Relaxed structures: I-43m Li3NbO4(110) on P3221 SiO2(10-11)

2 cells of Li3NbO4(110) on 3 of SiO2(10-11), with [1-11] along [2-1-1-3]; the film is strained by +1.0% and +0.2% in the plane and −0.1% along its normal. The learned potential PET-MAD placed the film on the substrate, for up to three pairs of terminations. DFT then relaxed up to 6 Å on each side of the interface, with the rest of the substrate held and the rest of the film rigid, and the same atoms of each slab alone.

The strained slab of I-43m Li3NbO4(110) alone (72 Li, 24 Nb and 96 O atoms), relaxed in r2SCAN+rVV10:
192
Lattice="2.437 6.8404 0 -12.185 6.8404 0 0 0 30.72" pbc="T T F"
O -0.697 4.163 6.626
O -5.545 5.901 6.633
O 1.767 5.901 6.633
O -5.571 11.003 6.626
Li 0.197 2.554 6.819
Li -4.33 4.519 6.824
Li -4.677 9.395 6.819
Li -9.204 11.359 6.824
Nb -6.82 5.089 7.647
Nb 0.491 5.089 7.647
O -5.661 3.453 7.87
O -10.535 10.293 7.87
O -0.732 1.633 8.126
Li -1.853 3.494 8.082
O -3.13 5.071 8.121
O -7.995 6.736 8.15
O -0.684 6.736 8.15
Li -11.84 6.757 8.1
Li -4.529 6.757 8.1
O -5.606 8.474 8.126
Li -6.728 10.335 8.082
O -8.004 11.911 8.121
Li -9.423 8.743 8.278
Li -2.112 8.743 8.278
O -3.134 2.457 9.421
O -10.421 7.599 9.418
O -3.11 7.599 9.418
O -8.008 9.297 9.421
Li 0.563 2.49 9.472
Li -4.382 4.156 9.478
O -0.695 4.4 9.46
Nb -9.485 5.946 9.455
Nb -2.174 5.946 9.455
O -5.78 5.966 9.462
O 1.531 5.966 9.462
Nb -6.755 7.873 9.461
Nb 0.556 7.873 9.461
Li -4.311 9.33 9.472
Li -9.256 10.996 9.478
O -5.569 11.24 9.46
O -7.999 6.739 10.822
O -0.688 6.739 10.822
O -0.829 1.624 10.905
O -5.682 3.478 10.893
O -3.09 5.161 10.902
O -5.703 8.464 10.905
Li -9.366 8.655 10.906
Li -2.055 8.655 10.906
O -10.556 10.319 10.893
O -7.964 12.001 10.902
Li -2.048 3.377 11.088
Nb -6.768 5.004 11.117
Nb 0.543 5.004 11.117
Li -11.664 6.885 11.08
Li -4.353 6.885 11.08
Li -6.922 10.217 11.088
Li 0.387 2.432 12.317
Li -4.274 4.302 12.317
O -0.704 4.297 12.334
O -5.679 5.939 12.332
O 1.632 5.939 12.332
Li -4.487 9.272 12.317
Li -9.148 11.143 12.317
O -5.578 11.137 12.334
O -3.239 2.519 12.485
Li -9.36 5.851 12.498
Li -2.049 5.851 12.498
O -10.454 7.718 12.485
Li -6.709 7.723 12.498
O -3.143 7.718 12.485
Li 0.602 7.723 12.498
O -8.113 9.359 12.485
Li -11.797 6.795 13.745
Li -4.486 6.795 13.745
Nb -9.2 8.417 13.693
Nb -1.888 8.418 13.693
Li -1.916 3.473 13.75
Li -6.79 10.313 13.75
O -0.665 1.719 13.943
O -3.241 5.046 13.943
Li -6.925 5.241 13.934
Li 0.387 5.241 13.934
O -8.116 6.897 13.904
O -0.805 6.897 13.904
O -5.539 8.56 13.943
O -8.115 11.886 13.943
O -5.559 3.32 14.012
O -10.434 10.16 14.012
O -3.373 2.542 15.359
Nb 0.25 2.541 15.359
O -0.661 4.184 15.362
Nb -4.33 4.47 15.36
Li -9.147 5.854 15.359
O -5.579 5.872 15.361
Li -1.836 5.854 15.359
O 1.732 5.872 15.361
Li -6.789 7.515 15.36
Li 0.522 7.515 15.36
O -10.434 7.824 15.36
O -3.123 7.824 15.36
O -8.247 9.383 15.359
Nb -4.624 9.381 15.359
O -5.535 11.024 15.362
Nb -9.204 11.31 15.36
O -5.558 3.319 16.707
O -10.432 10.159 16.707
O -0.661 1.72 16.78
O -3.242 5.048 16.779
Li -6.926 5.242 16.784
Li 0.386 5.242 16.784
O -8.116 6.899 16.814
O -0.805 6.899 16.814
O -5.535 8.56 16.78
O -8.117 11.888 16.779
Li -1.915 3.473 16.969
Li -11.796 6.796 16.972
Li -4.485 6.796 16.972
Nb -9.201 8.417 17.026
Nb -1.89 8.417 17.026
Li -6.79 10.313 16.969
O -3.242 2.519 18.235
Li -9.361 5.852 18.221
Li -2.05 5.852 18.221
O -10.452 7.717 18.237
Li -6.711 7.722 18.22
O -3.141 7.717 18.237
Li 0.6 7.722 18.22
O -8.116 9.36 18.235
Li 0.388 2.43 18.402
Li -4.272 4.303 18.402
O -0.706 4.298 18.388
O -5.676 5.939 18.389
O 1.635 5.939 18.389
Li -4.486 9.271 18.402
Li -9.146 11.143 18.402
O -5.58 11.138 18.388
Li -2.047 3.383 19.618
Nb -6.766 5.002 19.603
Nb 0.545 5.003 19.603
Li -11.671 6.886 19.627
Li -4.36 6.886 19.627
Li -6.921 10.223 19.618
O -0.824 1.625 19.81
O -5.679 3.475 19.821
O -3.094 5.158 19.813
O -5.698 8.466 19.81
Li -9.365 8.655 19.806
Li -2.054 8.655 19.806
O -10.553 10.316 19.821
O -7.968 11.999 19.813
O -7.997 6.74 19.897
O -0.686 6.74 19.897
Li 0.573 2.492 21.242
Li -4.39 4.147 21.235
Nb -6.754 7.879 21.25
Nb 0.557 7.879 21.25
Li -4.301 9.333 21.242
Li -9.264 10.988 21.235
O -3.133 2.462 21.295
O -0.694 4.406 21.258
Nb -9.492 5.949 21.255
Nb -2.181 5.949 21.255
O -5.785 5.967 21.256
O 1.526 5.967 21.256
O -10.426 7.601 21.299
O -3.115 7.601 21.299
O -8.007 9.302 21.295
O -5.568 11.246 21.258
Li -9.431 8.757 22.421
Li -2.12 8.757 22.421
O -0.731 1.633 22.588
Li -1.842 3.505 22.627
O -3.13 5.07 22.592
O -7.995 6.736 22.57
O -0.684 6.736 22.57
Li -11.855 6.752 22.614
Li -4.544 6.752 22.614
O -5.605 8.474 22.588
Li -6.716 10.345 22.627
O -8.005 11.911 22.592
O -5.658 3.45 22.851
O -10.532 10.29 22.851
Nb -6.826 5.097 23.078
Nb 0.485 5.097 23.078
Li 0.201 2.56 23.87
Li -4.337 4.517 23.865
Li -4.673 9.4 23.87
Li -9.211 11.357 23.865
O -0.698 4.156 24.095
O -5.54 5.898 24.09
O 1.771 5.898 24.09
O -5.572 10.997 24.095

The interface (72 Li, 24 Nb, 204 O and 54 Si atoms), relaxed in r2SCAN+rVV10:
354
Lattice="2.437 6.8404 0 -12.185 6.8404 0 0 0 50.4" pbc="T T F"
O -8.968 6.982 6.548
O -4.094 6.982 6.548
O 0.78 6.982 6.548
O -6.568 5.485 6.695
O -1.694 5.485 6.695
O -9.005 12.325 6.695
Si -7.606 6.693 7.158
Si -2.732 6.693 7.158
Si 2.142 6.693 7.158
O -3.172 3.316 7.28
O -10.483 10.157 7.28
O -5.609 10.157 7.28
Si -6.869 4.304 7.738
Si -1.995 4.304 7.738
Si -9.306 11.144 7.738
O -11.675 7.887 7.893
O -6.801 7.887 7.893
O -1.927 7.887 7.893
Si -4.204 2.579 8.286
Si 0.67 2.579 8.286
O -5.615 3.442 8.302
O -0.741 3.442 8.302
Si -6.641 9.419 8.286
O -8.052 10.282 8.302
O -7.765 5.482 8.737
O -2.891 5.482 8.737
O -10.202 12.323 8.737
O -3.419 2.608 9.735
O -10.73 9.449 9.735
O -5.856 9.449 9.735
Si -8.576 5.924 10.127
Si -3.702 5.924 10.127
Si 1.172 5.924 10.127
O -8.772 7.538 10.106
O -3.898 7.538 10.106
O 0.976 7.538 10.106
O -5.158 5.261 10.328
O -0.284 5.261 10.328
O -7.595 12.101 10.328
Si -2.355 1.904 10.745
Si -9.666 8.745 10.745
Si -4.792 8.745 10.745
O -1.33 3.045 11.324
O -7.618 5.372 11.303
O -2.744 5.372 11.303
O -8.641 9.886 11.324
O -3.767 9.886 11.324
O -10.055 12.213 11.303
Si -6.179 4.657 11.451
Si -1.305 4.657 11.451
Si -8.616 11.497 11.451
O -10.51 8.105 11.961
O -5.636 8.105 11.961
O -0.762 8.105 11.961
O -5.636 5.041 12.919
O -0.762 5.041 12.919
O -8.073 11.881 12.919
Si -11.053 8.488 13.429
Si -6.179 8.488 13.429
Si -1.305 8.488 13.429
O -0.345 1.033 13.624
O -3.767 3.26 13.555
O 1.107 3.26 13.555
O -7.656 7.874 13.624
O -2.782 7.874 13.624
O -6.204 10.1 13.555
Si -4.701 4.455 14.1
Si 0.173 4.455 14.1
Si -7.138 11.295 14.1
O -8.641 5.65 14.646
O -3.767 5.65 14.646
O 1.107 5.65 14.646
O -10.093 7.877 14.577
O -5.219 7.877 14.577
O -0.345 7.877 14.577
Si -8.616 7.262 14.772
Si -3.742 7.262 14.772
Si 1.132 7.262 14.772
O -5.636 3.869 15.282
O -0.762 3.869 15.282
O -8.073 10.709 15.282
O -0.762 0.805 16.241
O -8.073 7.645 16.241
O -3.199 7.645 16.241
Si -6.179 4.253 16.75
Si -1.305 4.253 16.75
Si -8.616 11.093 16.75
O -2.782 3.638 16.945
O -6.204 5.864 16.877
O -1.33 5.864 16.877
O -10.093 10.478 16.945
O -5.219 10.478 16.945
O -8.641 12.705 16.877
Si -12.012 7.059 17.422
Si -7.138 7.059 17.422
Si -2.264 7.059 17.422
O -5.219 3.641 17.899
O -0.345 3.641 17.899
O -7.656 10.481 17.899
O -11.078 8.255 17.967
O -6.204 8.255 17.967
O -1.33 8.255 17.967
Si -3.742 3.026 18.094
Si -11.053 9.866 18.094
Si -6.179 9.866 18.094
O -8.073 6.474 18.604
O -3.199 6.474 18.604
O 1.675 6.474 18.604
O -3.199 3.41 19.562
O -10.51 10.25 19.562
O -5.636 10.25 19.562
Si -8.565 6.793 20.125
Si -3.734 6.817 20.084
Si 1.186 6.851 20.09
O -1.263 1.627 20.157
O -8.712 8.406 20.248
O -3.815 8.427 20.238
O -5.167 6.127 20.332
O -0.285 6.23 20.262
O -9.979 6.09 20.489
Si -2.219 2.806 20.705
Si -4.738 9.641 20.736
Si -9.653 9.606 20.77
O -1.279 3.999 21.24
O -2.732 6.238 21.191
O 2.162 6.257 21.246
O -7.55 6.274 21.278
O -6.261 3.957 21.374
Si -1.268 5.613 21.387
O -8.741 10.77 21.428
Si -6.108 5.565 21.525
Si -8.615 12.381 21.573
O -5.881 9.109 21.744
O -3.102 2.153 21.887
O -10.631 8.979 21.911
O -0.754 6.011 22.843
O -5.573 5.891 23.005
O -8.174 12.672 23.133
Si -3.678 2.634 23.314
O -3.574 4.242 23.348
Si -6.263 9.282 23.274
Si -11.223 9.344 23.375
O 0.909 4.088 23.54
O -7.7 8.514 23.48
O -2.735 8.918 23.493
O -0.402 1.713 23.645
O -6.457 10.809 23.734
Si -0.098 5.266 24.12
Si -4.486 5.358 24.145
O -5.207 8.534 24.145
Si -8.834 7.813 24.262
O -10.146 8.629 24.43
Si -7.391 11.957 24.405
O -2.813 1.996 24.545
O -3.529 6.627 24.53
Si -3.698 8.227 24.596
Si -1.418 1.183 24.801
O -8.712 6.348 24.803
O 0.889 6.422 24.756
O -1.071 4.737 25.228
O -5.133 4.688 25.416
O -8.065 11.518 25.756
O -3.554 8.928 26.037
Li -1.987 3.454 26.176
O -1.027 1.631 26.293
Li -6.65 5.01 26.401
O -6.318 8.221 26.521
O -10.916 10.232 26.472
Li -4.694 3.324 26.63
Li 0.192 5.005 26.642
Li -7.233 9.957 26.599
Li -9.394 11.046 27.188
O -5.588 10.658 27.422
Nb -4.952 8.886 27.508
Nb 0.231 2.518 27.623
Li -9.736 5.796 27.686
O -3.575 2.275 27.804
O -1.031 3.938 27.855
O 1.278 5.902 27.867
O -10.903 7.575 27.879
Li 0.235 7.613 27.857
O -8.479 9.247 27.89
Li -2.291 5.611 28.024
O -6.028 5.735 27.974
Li -7.134 7.314 27.974
O -3.601 7.313 28.02
Li -7.267 4.73 29.096
O -8.541 6.646 29.11
O -8.438 11.848 29.062
O -0.943 1.454 29.237
Li -2.369 3.276 29.223
O -1.188 6.66 29.217
O -5.851 8.192 29.196
Nb -9.404 8.321 29.199
Nb -2.128 8.322 29.169
O -3.664 9.711 29.16
Nb -9.735 13.216 29.209
O -3.53 4.861 29.33
Li -0.029 5.015 29.309
Nb -4.821 6.191 29.281
O -10.92 9.869 29.269
Li -7.364 10.167 29.339
Li -9.509 5.587 30.594
O -10.917 7.512 30.56
O -3.651 7.475 30.634
O -5.928 10.696 30.594
O -3.667 2.219 30.657
O -1.042 3.911 30.723
Li -2.235 5.584 30.692
O -5.911 5.706 30.741
O 1.422 5.748 30.657
O -8.517 9.093 30.668
Li -0.006 7.349 30.835
Nb 0.006 2.367 30.919
Li -4.645 3.975 30.911
Li -7.234 7.278 30.87
Nb -4.82 9.17 30.898
Li -9.612 10.857 30.878
O -1.067 1.426 32.113
Li -2.472 3.063 32.099
Li -7.133 4.934 32.099
Li 0.178 4.934 32.099
O -5.941 8.266 32.113
O -10.916 9.909 32.116
Li -7.346 9.904 32.099
O -3.605 9.909 32.116
O -3.507 4.847 32.267
O -8.476 6.488 32.267
Li -4.911 6.483 32.28
O -1.165 6.488 32.267
Li -9.571 8.355 32.281
Li -2.26 8.355 32.281
O -8.381 11.687 32.267
Li -9.785 13.323 32.28
Li -4.83 3.892 33.532
Nb -9.732 5.788 33.475
Nb -2.42 5.788 33.475
Li -7.134 7.411 33.527
Li 0.177 7.411 33.527
Li -9.704 10.733 33.532
Li 0.179 2.125 33.716
O -3.505 2.319 33.725
O -6.081 5.646 33.724
O 1.23 5.646 33.724
O -10.815 7.309 33.686
O -3.504 7.309 33.686
Li -4.696 8.965 33.716
O -8.379 9.16 33.725
O -1.186 4.045 33.794
O -6.061 10.886 33.794
O -1.167 1.493 35.143
Nb -2.416 2.895 35.142
Nb -6.996 4.825 35.141
O -3.373 4.823 35.141
Nb 0.315 4.825 35.141
O -8.497 6.381 35.142
O -1.186 6.381 35.142
Li -4.831 6.691 35.141
O -6.041 8.334 35.143
Li -9.784 8.352 35.141
Li -2.473 8.352 35.141
Nb -7.29 9.736 35.142
O -10.959 10.022 35.144
O -3.648 10.022 35.144
O -8.247 11.664 35.141
Li -9.705 13.532 35.141
O -1.188 4.046 36.489
O -6.062 10.887 36.489
Li 0.18 2.124 36.566
O -3.504 2.318 36.561
O -6.085 5.646 36.562
O 1.226 5.646 36.562
O -10.815 7.307 36.596
O -3.504 7.307 36.596
Li -4.694 8.964 36.566
O -8.377 9.158 36.561
Li -4.83 3.892 36.751
Nb -9.73 5.788 36.808
Nb -2.419 5.788 36.808
Li -7.135 7.41 36.754
Li 0.176 7.41 36.754
Li -9.704 10.733 36.751
O -3.504 4.846 38.017
O -8.479 6.489 38.019
Li -4.909 6.483 38.002
O -1.168 6.489 38.019
Li -9.57 8.354 38.003
Li -2.259 8.354 38.003
O -8.378 11.686 38.017
Li -9.783 13.324 38.002
O -1.07 1.426 38.171
Li -2.474 3.063 38.183
Li -7.134 4.935 38.184
Li 0.177 4.935 38.184
O -5.944 8.267 38.171
O -10.914 9.908 38.17
Li -7.348 9.903 38.183
O -3.603 9.908 38.17
Nb 0.02 2.363 39.385
Li -4.699 3.982 39.4
Li -7.26 7.32 39.408
Li 0.051 7.32 39.408
Nb -4.854 9.203 39.385
Li -9.573 10.823 39.4
O -3.652 2.207 39.595
O -1.067 3.89 39.603
Li -9.566 5.551 39.588
Li -2.255 5.551 39.588
O -5.922 5.74 39.592
O 1.389 5.74 39.592
O -8.526 9.047 39.595
O -5.941 10.731 39.603
O -10.934 7.466 39.679
O -3.623 7.466 39.679
O -0.961 1.399 41.038
Li -2.356 3.218 41.017
Li -7.319 4.873 41.024
Li -0.008 4.873 41.024
Nb -4.866 6.327 41.032
O -5.835 8.239 41.038
Nb -9.439 8.257 41.036
Nb -2.128 8.257 41.036
O -10.926 9.8 41.04
O -3.615 9.8 41.04
Li -7.23 10.058 41.017
Nb -9.74 13.167 41.032
O -3.613 4.904 41.077
O -8.505 6.604 41.081
O -1.194 6.604 41.081
O -8.487 11.744 41.077
Li -9.5 5.449 42.203
Li -2.189 5.449 42.203
O -3.616 2.295 42.374
Li -4.904 3.86 42.408
O -6.015 5.732 42.37
O 1.296 5.732 42.37
O -10.936 7.469 42.352
Li -7.076 7.454 42.396
O -3.625 7.469 42.352
Li 0.235 7.454 42.396
O -8.489 9.135 42.374
Li -9.778 10.701 42.408
O -1.088 3.915 42.632
O -5.962 10.756 42.632
Nb 0.08 2.269 42.86
Nb -4.794 9.109 42.86
Li -2.409 2.849 43.647
Li -7.283 9.689 43.647
Li -6.947 4.806 43.652
Li 0.364 4.806 43.652
O -1.205 1.467 43.872
O -6.08 8.308 43.872
O -10.922 10.05 43.877
O -3.611 10.05 43.877
